Relaxed point defects in InAlB2O6 (R-3)

Each is one defect in a periodic cell, named by the atoms that it adds and removes. Nearby atoms may have rearranged, and its site needn't be the most stable one. Unless it was free, the lattice is the bulk crystal's, which may come from another functional.

One interstitial In atom (Al11B22In12O66, charge +2, atomic moments summing to 0.8 μB), loosely relaxed in r2SCAN:
111
Lattice="-2.3235 -1.3415 9.7582 -9.294 2.683 -4.8791 2.3235 -9.3904 -4.8791" pbc="T T T"
Al -7.064 -3.936 -7.396
O -5.727 -7.022 -6.371
O -5.558 -3.596 -6.36
B -7.075 -6.752 -6.272
B -2.227 -6.756 -6.276
O -3.145 -7.779 -6.201
O -7.504 -5.447 -6.194
O -7.938 -2.774 -6.204
In -4.65 -5.353 -6.135
In -6.985 -1.355 -4.867
O 0.767 -6.912 -3.579
In -4.651 -5.355 -3.571
O -8.415 -3.811 -3.576
O -8.732 -1.248 -3.565
B -9.313 -0.004 -3.559
O -6.003 0.116 -3.585
O -8.503 1.098 -3.644
O 0.59 -9.296 -3.527
B -4.65 -8.143 -3.466
B 0.003 -8.057 -3.531
O -5.993 -7.858 -3.535
O -1.361 -7.934 -3.521
O -8.523 -6.921 -3.52
O -1.796 -5.261 -3.531
B -7.073 -3.951 -3.45
B -2.224 -3.955 -3.454
O -6.155 -2.928 -3.524
O -4.052 -1.221 -3.514
O -3.739 -7.116 -3.366
O -6.634 -5.254 -3.351
O -3.572 -3.682 -3.356
Al -6.999 1.239 -2.527
Al -2.234 -6.774 -2.329
Al -7.092 -6.735 -2.327
Al -4.624 -2.553 -2.321
O -0.772 -6.479 -1.267
O -3.286 -5.488 -1.27
B -0.007 -5.334 -1.316
O -0.595 -4.095 -1.32
O -7.774 -2.464 -1.327
O -0.942 -1.455 -1.305
O -5.621 -1.433 -1.263
B -6.996 -1.334 -1.321
B -2.309 -1.313 -1.288
O -7.572 -0.095 -1.334
O -2.891 -0.069 -1.282
O -2.858 -8.157 -1.223
O -5.456 -6.469 -1.244
O -7.96 -5.487 -1.202
O -5.214 -4.099 -1.244
O -3.119 -2.414 -1.204
B -4.651 -5.354 -1.123
In -4.605 -8.087 0.014
In 0.018 -8.06 0.032
In -7.02 -3.962 0.02
In -2.285 -3.989 0.027
In -9.294 0.029 0.016
In -4.638 0.039 0.02
In -0.042 -0.01 0.006
B -6.973 -6.695 1.16
O -3.663 -6.562 1.233
O -6.409 -7.949 1.278
O -1.721 -7.949 1.334
B -2.296 -6.701 1.318
O -8.338 -6.56 1.303
O -6.167 -5.58 1.277
O -1.539 -5.555 1.326
O -8.766 -3.893 1.256
O -4.061 -3.898 1.293
B -4.66 -2.656 1.349
B -9.322 -2.64 1.317
O -1.386 -2.544 1.338
O -8.511 -1.531 1.316
O -3.884 -1.526 1.34
O -6.426 0.011 1.288
O -6.034 -2.578 1.36
Al -2.281 -9.398 2.45
Al -4.533 -5.315 2.358
Al -0.048 -5.334 2.462
Al -2.366 -1.351 2.453
Al -6.973 -1.33 2.455
O -4.991 -6.796 3.382
B -6.973 -3.908 3.497
O -0.789 -9.177 3.585
O -3.209 -8.237 3.608
B -0.033 -8.03 3.593
O -0.608 -6.783 3.577
O -3.101 -5.13 3.552
O -5.63 -4.191 3.567
O -0.952 -4.115 3.587
B -2.319 -3.997 3.558
O -2.936 -2.772 3.569
O -7.521 -2.672 3.621
O -10.062 -1.133 3.57
O -5.436 -1.128 3.595
O -0.897 -1.138 3.607
O -7.912 -0.081 3.551
O -3.26 -0.127 3.592
B -9.285 -0.003 3.561
B -4.625 -0.02 3.595
O -9.885 1.24 3.617
In -2.348 -6.672 4.88
In -4.653 -2.689 4.894
O -1.393 -5.216 6.198
O -3.755 -4.204 6.183
O -1.717 -2.571 6.22
B -6.951 -1.323 6.232
B -2.334 -1.346 6.232
O -3.702 -1.227 6.204
O -6.174 -0.193 6.239
Al -2.286 -3.991 7.337

O in place of one Al atom (Al10B22In11O67, charge +1, atomic moments summing to 1.8 μB), loosely relaxed in r2SCAN:
110
Lattice="-2.3235 -1.3415 9.7582 -9.294 2.683 -4.8791 2.3235 -9.3904 -4.8791" pbc="T T T"
Al -6.968 -4.017 -7.312
O -5.593 -6.814 -6.267
O -3.115 -7.843 -6.214
B -6.964 -6.704 -6.228
B -2.31 -6.726 -6.222
O -7.55 -5.455 -6.199
O -5.446 -3.791 -6.202
O -7.927 -2.8 -6.182
In -4.611 -5.381 -4.937
In -6.967 -1.358 -4.878
In 2.204 -9.377 -4.78
O -6.299 -5.183 -3.701
B -4.593 -8.06 -3.618
O -1.401 -7.908 -3.553
O -3.843 -6.913 -3.565
O 0.782 -6.919 -3.553
B -6.981 -4.017 -3.56
O -3.701 -3.897 -3.562
O -8.719 -1.256 -3.576
B -9.299 -0.006 -3.558
O -6.016 0.124 -3.602
O -8.504 1.122 -3.608
O 0.519 -9.286 -3.513
B -0.037 -8.024 -3.508
O -1.752 -5.262 -3.544
B -2.333 -4.014 -3.529
O -8.345 -3.923 -3.549
O -6.186 -2.884 -3.531
O -4.071 -1.265 -3.549
Al -6.973 1.341 -2.466
Al -2.337 -6.701 -2.428
Al -9.291 -2.689 -2.438
Al -4.643 -2.696 -2.426
O -7.139 -7.077 -2.033
B -6.968 -1.344 -1.356
O -7.541 -0.098 -1.375
O -7.581 -8.13 -1.34
O -2.894 -8.141 -1.302
O -0.8 -6.48 -1.311
O -3.296 -5.487 -1.314
B -4.675 -5.368 -1.324
B -0.004 -5.357 -1.331
O -5.265 -4.134 -1.329
O -0.575 -4.102 -1.308
O -7.772 -2.463 -1.308
O -3.11 -2.48 -1.305
O -5.595 -1.481 -1.31
O -0.94 -1.46 -1.293
B -2.317 -1.355 -1.328
O -2.89 -0.103 -1.302
O -5.36 -6.549 -1.169
O -8.006 -5.338 -1.154
In -9.312 -0.03 -0.065
In 0.001 -8.038 -0.009
In -2.318 -4.033 0.01
In -4.625 -0.012 -0.017
In -4.577 -8.071 0.067
In -6.948 -3.981 0.056
O -8.245 1.377 1.041
O 0.714 -9.602 1.272
O -6.406 -7.968 1.254
O -1.743 -7.968 1.325
B -6.975 -6.709 1.318
O -8.35 -6.588 1.303
O -6.185 -5.584 1.34
O -1.515 -5.587 1.317
O -8.726 -3.92 1.334
O -4.061 -3.938 1.317
B -9.296 -2.673 1.349
B -4.623 -2.684 1.349
O -5.995 -2.555 1.334
O -1.374 -2.556 1.32
O -3.839 -1.56 1.327
O -8.495 -1.548 1.321
O -6.327 0.079 1.321
B -2.308 -6.711 1.36
O -3.676 -6.578 1.352
Al -2.317 -9.402 2.448
Al -4.652 -5.368 2.441
Al -6.938 -1.347 2.423
Al -2.331 -1.35 2.471
B -6.975 -4.014 3.539
B -2.337 -4.032 3.546
O -0.787 -1.124 3.54
B -9.21 -0.075 3.462
O -7.885 -0.075 3.498
O -0.786 -9.201 3.577
O -3.265 -8.192 3.578
B -0.058 -8.036 3.584
O -5.205 -6.813 3.552
O -0.649 -6.793 3.555
O -3.132 -5.151 3.576
O -0.965 -4.161 3.55
O -5.604 -4.148 3.563
O -7.543 -2.754 3.569
O -2.903 -2.778 3.587
O -10.075 -1.086 3.564
O -5.442 -1.125 3.574
O -3.277 -0.128 3.577
B -4.642 -0.001 3.55
In -2.352 -6.696 4.909
In -4.667 -2.695 4.876
O -1.375 -5.223 6.208
O -3.859 -4.23 6.204
O -1.72 -2.582 6.247
B -6.971 -1.362 6.219
B -2.343 -1.355 6.215
O -3.717 -1.25 6.203
O -6.17 -0.239 6.214
Al -2.342 -4.023 7.318

O in place of one Al atom (Al10B22In11O67, charge -1, atomic moments summing to 1.8 μB), loosely relaxed in r2SCAN:
110
Lattice="-2.3235 -1.3415 9.7582 -9.294 2.683 -4.8791 2.3235 -9.3904 -4.8791" pbc="T T T"
Al -6.969 -4.021 -7.333
O -7.574 -5.473 -6.268
O -3.129 -7.833 -6.152
B -6.979 -6.707 -6.22
B -2.324 -6.715 -6.205
O -5.448 -3.778 -6.219
O -7.917 -2.817 -6.192
O -5.611 -6.853 -6.129
In -4.612 -5.313 -4.923
In -6.973 -1.356 -4.86
O -6.358 -5.169 -3.842
B -0.009 -8.038 -3.557
O -1.383 -7.906 -3.574
O 0.79 -6.917 -3.585
O -1.735 -5.264 -3.574
B -6.956 -4.001 -3.594
O -8.337 -3.886 -3.556
O -3.674 -3.87 -3.574
O -8.731 -1.243 -3.56
O -4.084 -1.242 -3.556
O -5.998 -8.007 -3.514
B -4.534 -8.03 -3.476
O -3.864 -6.876 -3.507
B -2.308 -4.009 -3.54
O -6.188 -2.84 -3.525
B -9.298 0.014 -3.534
O -6.032 0.136 -3.542
O -8.512 1.132 -3.53
O -6.666 -7.068 -2.783
Al -2.298 -6.681 -2.413
Al -4.651 -2.681 -2.434
Al -6.994 1.35 -2.413
O -2.908 -8.135 -1.335
O -0.776 -6.491 -1.329
O -3.204 -5.427 -1.338
B 0.011 -5.363 -1.345
B -4.592 -5.35 -1.281
O -5.198 -4.103 -1.337
O -0.572 -4.119 -1.328
O -7.786 -2.453 -1.305
O -3.115 -2.454 -1.316
O -5.611 -1.455 -1.299
O -0.943 -1.474 -1.311
B -6.987 -1.341 -1.317
B -2.307 -1.34 -1.348
O -7.565 -0.085 -1.277
O -2.892 -0.091 -1.332
O -5.322 -6.452 -1.073
O -7.995 -5.459 -1.127
In -9.384 -0.069 -0.075
In -4.676 -8.073 0.031
In -9.295 -7.987 -0.009
In 0.023 -8.016 -0.012
In -6.957 -4.072 -0.027
In -2.303 -4.004 0.004
In -4.609 -0.009 -0.022
O 0.701 -9.645 1.085
O -1.757 -7.962 1.281
B -2.326 -6.71 1.33
O -1.529 -5.584 1.286
O -8.716 -3.912 1.34
O -4.074 -3.929 1.309
B -9.294 -2.674 1.332
B -4.662 -2.685 1.328
O -6.032 -2.561 1.305
O -1.381 -2.548 1.314
O -3.866 -1.559 1.305
O -8.507 -1.534 1.29
O -6.384 0.107 1.31
O -1.771 0.096 1.28
O -6.375 -7.95 1.415
B -6.968 -6.708 1.379
O -8.338 -6.598 1.375
O -3.691 -6.584 1.35
O -6.187 -5.576 1.377
Al -2.31 -9.384 2.424
Al -4.654 -5.37 2.429
Al -0.003 -5.386 2.426
Al -6.982 -1.356 2.441
Al -2.333 -1.325 2.426
O -0.818 -9.165 3.53
O -0.646 -6.779 3.521
O -0.993 -4.165 3.513
B -6.975 -4.009 3.521
B -2.361 -4.025 3.513
O -10.064 -1.219 3.549
O -5.44 -1.121 3.546
O -0.791 -1.141 3.529
O -7.911 -0.154 3.549
O -3.281 -0.113 3.527
B -4.646 0.01 3.523
O -3.282 -8.186 3.56
B -0.008 -8.027 3.575
O -5.207 -6.798 3.588
O -3.151 -5.141 3.559
O -5.603 -4.143 3.56
O -7.543 -2.759 3.568
O -2.913 -2.765 3.561
B -9.299 -0.064 3.625
O -9.862 1.124 3.821
In -2.324 -6.701 4.86
In -4.676 -2.686 4.873
O -1.373 -5.229 6.167
O -3.837 -4.229 6.194
O -1.729 -2.598 6.215
B -2.353 -1.358 6.162
B -6.985 -1.337 6.231
O -3.736 -1.267 6.201
O -6.188 -0.216 6.204
Al -2.309 -4.026 7.328

O in place of one Al atom (Al10B22In11O67, charge -3), loosely relaxed in r2SCAN:
110
Lattice="-2.3235 -1.3415 9.7582 -9.294 2.683 -4.8791 2.3235 -9.3904 -4.8791" pbc="T T T"
Al -6.944 -4.009 -7.306
O -5.628 -6.808 -6.25
B -6.993 -6.695 -6.27
O -7.585 -5.452 -6.275
B -2.337 -6.703 -6.171
O -5.434 -3.796 -6.177
O -7.912 -2.796 -6.192
O -3.127 -7.834 -6.137
In -6.973 -1.289 -4.895
In -4.704 -5.448 -4.813
O -5.854 -7.955 -3.93
O -6.419 -5.159 -3.769
B -4.586 -8.088 -3.624
O -1.36 -7.894 -3.562
O 0.81 -6.909 -3.582
B -6.964 -3.973 -3.595
O -3.698 -3.885 -3.568
O -8.357 -3.84 -3.552
O -8.736 -1.237 -3.579
O -4.083 -1.222 -3.557
O -6.024 0.167 -3.572
O -8.512 1.129 -3.552
B 0.002 -8.022 -3.549
O -3.796 -6.939 -3.514
O -1.735 -5.264 -3.549
B -2.336 -4.024 -3.532
O -6.202 -2.795 -3.541
B -9.299 0.018 -3.548
Al -2.324 -6.702 -2.411
Al -9.294 -2.674 -2.436
Al -4.659 -2.675 -2.449
Al -6.99 1.353 -2.413
B -2.299 -1.32 -1.355
O -7.548 -0.104 -1.367
O -2.886 -8.134 -1.283
O -0.772 -6.479 -1.315
B -4.603 -5.353 -1.268
O -3.203 -5.428 -1.33
B 0.014 -5.35 -1.343
O -5.177 -4.078 -1.323
O -0.56 -4.1 -1.331
O -7.769 -2.463 -1.305
O -3.092 -2.441 -1.333
O -5.594 -1.459 -1.31
O -0.927 -1.437 -1.323
B -6.973 -1.344 -1.348
O -2.895 -0.077 -1.319
O -5.35 -6.414 -1.053
O -8.013 -5.457 -1.093
O -7.314 -8.194 -0.549
In -4.723 -8.047 -0.011
In 0.05 -8.016 0.017
In -6.936 -4.095 -0.035
In -2.306 -4.007 -0.007
In -4.618 -0.007 -0.005
In -9.325 0.067 -0.001
O 0.682 -9.69 0.946
O -1.753 -7.944 1.311
O -1.542 -5.567 1.31
O -8.704 -3.917 1.346
O -4.061 -3.95 1.317
B -9.276 -2.674 1.332
B -4.646 -2.706 1.324
O -6.014 -2.589 1.307
O -1.382 -2.541 1.278
O -3.848 -1.583 1.282
O -8.49 -1.549 1.296
O -6.274 0.056 1.339
O -1.772 0.107 1.266
B -6.955 -6.692 1.443
B -2.334 -6.699 1.357
O -8.325 -6.572 1.389
O -3.696 -6.585 1.388
O -6.181 -5.556 1.422
O -6.327 -7.914 1.522
Al -2.323 -9.373 2.419
Al -6.948 -1.339 2.419
Al -2.333 -1.326 2.415
Al -4.649 -5.375 2.474
O -9.823 1.183 2.84
O -0.79 -1.127 3.44
O -0.82 -9.16 3.531
O -0.656 -6.767 3.533
O -0.956 -4.114 3.543
B -2.324 -3.997 3.53
O -2.921 -2.759 3.518
O -10.079 -1.144 3.519
O -7.863 -0.165 3.516
O -3.28 -0.107 3.484
B -9.262 0.011 3.464
B -4.641 0.007 3.527
O -3.289 -8.176 3.579
B -0.013 -8.012 3.587
O -3.12 -5.121 3.583
O -5.589 -4.142 3.584
B -6.968 -4.028 3.553
O -7.529 -2.77 3.565
O -5.42 -1.135 3.565
O -5.214 -6.788 3.662
In -0.029 -10.647 4.892
In -2.337 -6.689 4.884
In -4.662 -2.694 4.875
O -1.855 -2.65 6.054
B -2.391 -1.351 6.069
O -1.361 -5.244 6.175
O -3.865 -4.243 6.201
B -6.98 -1.313 6.217
O -3.782 -1.258 6.206
O -6.194 -0.186 6.201
Al -2.302 -4.004 7.286

O in place of one Al atom (Al10B22In11O67, charge -5), loosely relaxed in r2SCAN:
110
Lattice="-2.3235 -1.3415 9.7582 -9.294 2.683 -4.8791 2.3235 -9.3904 -4.8791" pbc="T T T"
Al -6.954 -4.012 -7.323
O -5.728 -6.679 -6.601
B -7.052 -6.659 -6.402
O -7.663 -5.424 -6.309
O -5.448 -3.865 -6.176
O -7.908 -2.774 -6.202
O -3.15 -7.822 -6.136
B -2.354 -6.706 -6.148
In -6.966 -1.121 -4.974
In -4.762 -5.673 -4.777
O -5.395 -7.735 -4.654
O -6.459 -5.109 -3.811
B -0.022 -8.042 -3.553
O 0.76 -6.907 -3.579
B -6.984 -3.912 -3.639
O -8.382 -3.807 -3.574
O -6.229 -2.736 -3.581
O -8.764 -1.254 -3.629
B -9.314 0 -3.568
O -8.513 1.087 -3.624
O -1.401 -7.923 -3.517
O -1.795 -5.307 -3.509
B -2.385 -4.058 -3.509
O -3.738 -3.912 -3.549
O -4.079 -1.221 -3.544
O -6.019 0.151 -3.479
B -4.889 -8.116 -3.421
O -3.98 -6.956 -3.117
Al -4.69 -2.672 -2.463
Al -7.028 1.362 -2.436
Al -2.381 -6.736 -2.313
O -7.603 -0.15 -1.461
B -7.005 -1.362 -1.382
O -0.781 -6.466 -1.273
B 0.021 -5.345 -1.328
O -5.193 -4.059 -1.329
O -0.547 -4.086 -1.327
O -7.775 -2.497 -1.329
O -3.122 -2.444 -1.317
O -5.621 -1.465 -1.289
O -0.967 -1.442 -1.329
B -2.34 -1.312 -1.323
O -2.945 -0.077 -1.272
O -8.027 -5.397 -1.19
O -3.206 -5.408 -1.234
B -4.605 -5.322 -1.197
O -2.862 -8.176 -1.147
O -5.377 -6.331 -0.869
O -7.356 -8.204 -0.808
In -9.198 -7.986 -0.071
In -4.77 -8.057 0.015
In -6.952 -4.116 -0.03
In -2.296 -3.988 0.01
In 0.06 -8.024 0.058
In -4.766 0.011 0.067
In -9.251 0.208 0.109
O 0.708 -9.673 1.062
O -8.453 -1.612 1.228
O -8.325 -6.496 1.261
O -1.564 -5.558 1.338
O -4.054 -3.951 1.347
O -8.738 -3.941 1.326
B -9.284 -2.683 1.294
B -4.65 -2.713 1.347
O -6.012 -2.612 1.331
O -1.4 -2.547 1.296
O -3.862 -1.58 1.299
O -1.762 0.106 1.251
O -1.753 -7.938 1.357
B -6.965 -6.677 1.416
B -2.346 -6.699 1.399
O -6.37 0.032 1.445
O -6.325 -7.892 1.499
O -3.705 -6.597 1.456
O -6.194 -5.533 1.476
O -8.576 0.836 2.076
Al -2.341 -1.321 2.416
Al -2.344 -9.377 2.467
Al -4.658 -5.378 2.512
Al -0.013 -5.341 2.454
Al -6.957 -1.368 2.483
O -10.009 -1.06 3.328
B -9.074 0.203 3.318
O -0.822 -1.11 3.449
O -0.837 -9.142 3.546
O -0.695 -6.748 3.548
O -7.533 -2.845 3.546
O -2.921 -2.756 3.545
O -3.26 -0.113 3.527
O -3.306 -8.176 3.622
B -0.038 -7.987 3.573
O -3.113 -5.109 3.617
O -5.596 -4.182 3.629
B -6.984 -4.105 3.574
O -0.94 -4.082 3.565
B -2.301 -3.985 3.561
O -5.371 -1.19 3.599
B -4.626 -0.027 3.604
O -5.237 -6.799 3.711
O -7.788 -0.359 3.836
In -2.372 -6.694 4.917
In -4.656 -2.727 4.909
O -1.375 -5.24 6.143
O -1.862 -2.611 6.107
B -2.398 -1.329 6.12
O -3.882 -4.285 6.211
O -3.79 -1.237 6.221
B -6.978 -1.308 6.264
O -6.194 -0.186 6.269
Al -2.283 -3.993 7.287

O in place of one Al atom (Al10B22In11O67, charge +2, atomic moments summing to 2.6 μB), loosely relaxed in r2SCAN:
110
Lattice="-2.3235 -1.3415 9.7582 -9.294 2.683 -4.8791 2.3235 -9.3904 -4.8791" pbc="T T T"
Al -6.979 -4.023 -7.321
O -3.111 -7.844 -6.192
O -5.597 -6.824 -6.232
B -6.97 -6.705 -6.228
B -2.303 -6.73 -6.21
O -7.554 -5.455 -6.217
O -5.453 -3.793 -6.215
O -7.939 -2.795 -6.188
In -4.613 -5.36 -4.957
In -6.978 -1.332 -4.89
O -6.336 -5.2 -3.714
B -4.601 -8.058 -3.612
O -1.41 -7.908 -3.559
O -3.888 -6.899 -3.559
O 0.773 -6.916 -3.567
B -7.01 -4.019 -3.577
O -8.37 -3.929 -3.569
O -8.718 -1.256 -3.582
O -4.07 -1.296 -3.552
B -9.295 -0.003 -3.557
O -6.007 0.115 -3.586
O -8.495 1.122 -3.593
O 0.525 -9.284 -3.537
B -0.041 -8.027 -3.528
O -1.77 -5.262 -3.531
B -2.343 -4.012 -3.523
O -3.716 -3.91 -3.549
O -6.201 -2.902 -3.546
Al -2.356 -6.711 -2.44
Al -4.657 -2.704 -2.436
Al -6.967 1.342 -2.45
O -6.787 -6.915 -1.802
B -4.719 -5.361 -1.35
O -5.332 -4.172 -1.35
B -6.971 -1.352 -1.359
O -7.536 -0.101 -1.362
O -2.901 -8.148 -1.301
O -0.83 -6.446 -1.328
O -3.381 -5.551 -1.294
B -0.014 -5.333 -1.344
O -0.575 -4.078 -1.31
O -7.785 -2.464 -1.312
O -3.117 -2.499 -1.307
O -5.599 -1.5 -1.312
O -0.94 -1.459 -1.305
B -2.32 -1.37 -1.329
O -2.889 -0.119 -1.299
O -7.422 -8.04 -1.238
O -5.419 -6.65 -1.196
O -8.022 -5.261 -1.159
In -0.031 -8.003 -0.067
In -9.32 -0.064 -0.097
In -2.321 -4.035 0.01
In -4.623 -0.021 -0.023
In -4.531 -8.153 0.134
In -6.977 -3.939 0.097
In -0.091 -0.003 0.09
O -8.272 1.307 1.096
O 0.686 -9.578 1.164
O -6.375 -7.966 1.299
O -1.753 -7.977 1.319
B -6.964 -6.715 1.325
O -8.339 -6.592 1.296
O -3.687 -6.592 1.339
O -6.176 -5.585 1.306
O -1.528 -5.592 1.302
O -8.746 -3.917 1.34
O -4.068 -3.94 1.303
B -4.619 -2.681 1.348
O -1.369 -2.553 1.311
O -5.993 -2.542 1.349
O -8.491 -1.551 1.326
O -3.838 -1.558 1.318
O -6.347 0.082 1.315
B -2.316 -6.718 1.353
B -9.306 -2.665 1.36
Al -4.655 -5.371 2.434
Al -0.006 -5.372 2.421
Al -6.942 -1.349 2.444
Al -2.304 -9.415 2.469
Al -2.326 -1.345 2.454
O -0.657 -6.794 3.545
O -0.976 -4.174 3.526
B -6.983 -4.016 3.538
B -2.348 -4.036 3.529
O -0.788 -1.128 3.538
O -7.832 -0.079 3.533
B -9.162 0.003 3.5
B -4.641 -0.009 3.54
O -0.759 -9.217 3.562
O -3.256 -8.197 3.585
B -0.074 -8.037 3.576
O -5.197 -6.814 3.554
O -3.141 -5.155 3.566
O -5.613 -4.155 3.557
O -7.552 -2.757 3.572
O -2.907 -2.78 3.569
O -5.435 -1.134 3.58
O -10.059 -0.994 3.565
O -3.279 -0.126 3.551
In -2.367 -6.683 4.918
In -4.659 -2.704 4.868
O -1.382 -5.207 6.215
O -3.866 -4.229 6.199
O -1.701 -2.574 6.202
B -6.968 -1.397 6.242
B -2.32 -1.36 6.166
O -3.691 -1.237 6.21
O -6.148 -0.287 6.26
Al -2.33 -3.993 7.313

O in place of one Al atom (Al10B22In11O67, charge -2, atomic moments summing to 0.9 μB), loosely relaxed in r2SCAN:
110
Lattice="-2.3235 -1.3415 9.7582 -9.294 2.683 -4.8791 2.3235 -9.3904 -4.8791" pbc="T T T"
Al -6.949 -4.009 -7.309
B -6.983 -6.696 -6.262
O -7.575 -5.455 -6.276
O -3.127 -7.833 -6.163
O -5.613 -6.815 -6.247
B -2.335 -6.705 -6.18
O -5.44 -3.793 -6.191
O -7.915 -2.792 -6.194
In -6.965 -1.33 -4.872
In 2.209 -9.288 -4.807
In -4.696 -5.417 -4.83
O -5.9 -7.968 -3.865
O -6.414 -5.177 -3.775
O 0.512 -9.278 -3.575
B -4.598 -8.08 -3.603
O -1.385 -7.883 -3.56
O 0.799 -6.912 -3.579
O -1.737 -5.26 -3.554
B -6.958 -3.992 -3.589
O -3.692 -3.88 -3.565
O -8.349 -3.842 -3.552
O -8.73 -1.219 -3.58
B -9.301 0.031 -3.567
O -6.029 0.157 -3.576
O -8.509 1.152 -3.606
B -0.027 -8.011 -3.528
O -3.825 -6.932 -3.519
B -2.33 -4.018 -3.533
O -6.194 -2.816 -3.527
O -4.086 -1.228 -3.548
Al -2.333 -6.692 -2.416
Al -9.288 -2.675 -2.437
Al -4.657 -2.685 -2.438
Al -6.984 1.358 -2.434
O -7.547 -0.093 -1.37
O -2.877 -8.136 -1.292
O -0.778 -6.473 -1.32
B -4.617 -5.377 -1.266
O -3.216 -5.441 -1.324
B 0.01 -5.347 -1.342
O -5.187 -4.101 -1.32
O -0.56 -4.093 -1.324
O -7.774 -2.451 -1.302
O -3.09 -2.445 -1.326
O -5.595 -1.461 -1.302
O -0.922 -1.432 -1.308
B -6.972 -1.337 -1.349
B -2.299 -1.323 -1.346
O -2.888 -0.078 -1.304
O -5.352 -6.458 -1.06
O -8 -5.46 -1.108
O -7.4 -8.18 -0.742
In -4.626 -8.027 0.027
In 0.05 -8 0.009
In -6.944 -4.083 -0.036
In -2.315 -4.014 -0.001
In -9.319 0.042 -0.033
In -4.626 -0.003 -0.005
O 0.667 -9.665 0.972
O -1.755 -7.943 1.313
O -1.529 -5.562 1.313
O -8.712 -3.914 1.342
O -4.059 -3.946 1.327
B -9.278 -2.669 1.338
B -4.647 -2.704 1.329
O -6.016 -2.588 1.307
O -1.383 -2.533 1.283
O -3.852 -1.58 1.294
O -8.49 -1.54 1.313
O -6.296 0.066 1.34
O -6.356 -7.932 1.411
B -6.959 -6.693 1.399
B -2.318 -6.692 1.369
O -8.332 -6.578 1.363
O -3.683 -6.571 1.397
O -6.185 -5.562 1.408
Al -2.324 -9.373 2.427
Al -6.931 -1.352 2.42
Al -2.339 -1.333 2.435
Al -4.655 -5.37 2.472
O -9.674 1.206 2.739
O -0.808 -9.167 3.528
O -0.649 -6.773 3.534
O -0.96 -4.123 3.547
B -6.973 -4.025 3.546
B -2.33 -4.004 3.54
O -10.059 -1.138 3.51
O -0.781 -1.13 3.452
B -9.194 -0.066 3.479
O -3.274 -0.109 3.501
B -4.631 0.004 3.528
O -3.287 -8.176 3.583
B -0.002 -8.015 3.581
O -5.226 -6.795 3.632
O -3.126 -5.124 3.587
O -5.596 -4.144 3.58
O -7.533 -2.767 3.567
O -2.913 -2.758 3.555
O -5.414 -1.136 3.561
O -7.832 -0.17 3.566
In -2.334 -6.689 4.88
In -4.683 -2.697 4.879
O -1.818 -2.609 6.141
B -2.406 -1.327 6.078
O -1.363 -5.228 6.179
O -3.857 -4.234 6.202
B -6.984 -1.322 6.223
O -3.791 -1.26 6.203
O -6.194 -0.195 6.214
Al -2.319 -4.013 7.295

O in place of one Al atom (Al10B22In11O67, charge -4, atomic moments summing to 0.9 μB), loosely relaxed in r2SCAN:
110
Lattice="-2.3235 -1.3415 9.7582 -9.294 2.683 -4.8791 2.3235 -9.3904 -4.8791" pbc="T T T"
Al -6.948 -4.011 -7.323
O -5.667 -6.71 -6.502
B -7.02 -6.676 -6.362
O -7.621 -5.437 -6.298
B -2.364 -6.696 -6.153
O -5.447 -3.839 -6.174
O -7.912 -2.79 -6.198
O -3.177 -7.807 -6.121
In -6.967 -1.22 -4.928
In -4.744 -5.581 -4.786
O -5.651 -7.758 -4.52
O -6.446 -5.127 -3.784
B -0.017 -8.035 -3.55
O 0.773 -6.906 -3.577
B -6.98 -3.936 -3.616
O -3.716 -3.895 -3.56
O -8.376 -3.823 -3.564
O -6.22 -2.761 -3.56
O -8.759 -1.255 -3.61
B -9.314 0.001 -3.563
O -8.519 1.095 -3.609
O -1.387 -7.91 -3.536
O -1.764 -5.282 -3.527
B -2.36 -4.036 -3.523
O -4.077 -1.223 -3.548
O -6.021 0.139 -3.49
B -4.816 -8.125 -3.425
O -3.911 -6.954 -3.3
Al -4.678 -2.676 -2.461
Al -7.018 1.354 -2.458
Al -2.364 -6.718 -2.366
B -6.987 -1.352 -1.368
O -7.579 -0.129 -1.426
O -0.781 -6.478 -1.291
O -3.2 -5.419 -1.271
B 0.014 -5.355 -1.331
O -5.185 -4.054 -1.322
O -0.552 -4.097 -1.325
O -7.775 -2.477 -1.313
O -3.126 -2.447 -1.32
O -5.607 -1.465 -1.297
O -0.969 -1.455 -1.322
B -2.337 -1.321 -1.33
O -2.937 -0.081 -1.284
O -2.888 -8.157 -1.219
O -8.038 -5.405 -1.15
B -4.6 -5.32 -1.217
O -7.477 -8.222 -0.863
O -5.36 -6.345 -0.916
In -9.284 -7.975 -0.034
In -4.723 -8.034 0.014
In 0.059 -8.032 0.042
In -6.949 -4.103 -0.03
In -2.305 -4.002 0.003
In -4.72 0.006 0.047
In -9.302 0.093 0.044
O 0.71 -9.662 1.072
O -1.758 -7.942 1.331
O -8.334 -6.529 1.299
O -1.551 -5.561 1.329
O -8.729 -3.922 1.338
O -4.056 -3.948 1.342
B -9.292 -2.676 1.317
B -4.651 -2.708 1.343
O -6.016 -2.605 1.329
O -1.399 -2.552 1.293
O -8.485 -1.571 1.269
O -3.86 -1.578 1.304
O -1.768 0.106 1.255
O -6.342 -7.913 1.445
B -6.968 -6.688 1.397
B -2.337 -6.697 1.383
O -3.699 -6.589 1.432
O -6.353 0.023 1.38
O -6.195 -5.547 1.454
O -8.364 0.983 2.206
Al -2.338 -1.319 2.417
Al -2.342 -9.375 2.453
Al -4.663 -5.376 2.496
Al -0.005 -5.351 2.454
Al -6.962 -1.359 2.461
O -10.026 -1.108 3.392
O -0.809 -1.115 3.44
O -0.854 -9.139 3.549
O -0.693 -6.746 3.543
O -3.275 -0.112 3.52
B -9.194 0.102 3.486
O -3.318 -8.181 3.609
B -0.047 -7.992 3.583
O -3.122 -5.116 3.603
O -5.598 -4.16 3.609
B -6.982 -4.076 3.566
O -0.953 -4.097 3.561
B -2.321 -3.995 3.551
O -7.535 -2.815 3.551
O -2.916 -2.755 3.557
O -5.403 -1.162 3.583
B -4.64 -0.01 3.571
O -5.245 -6.787 3.684
O -7.843 -0.338 3.838
In -2.358 -6.697 4.894
In -4.666 -2.699 4.905
B -2.381 -1.324 6.139
O -1.378 -5.228 6.159
O -3.865 -4.259 6.205
O -1.812 -2.601 6.154
O -3.777 -1.245 6.22
B -6.979 -1.313 6.254
O -6.198 -0.186 6.255
Al -2.302 -3.994 7.307
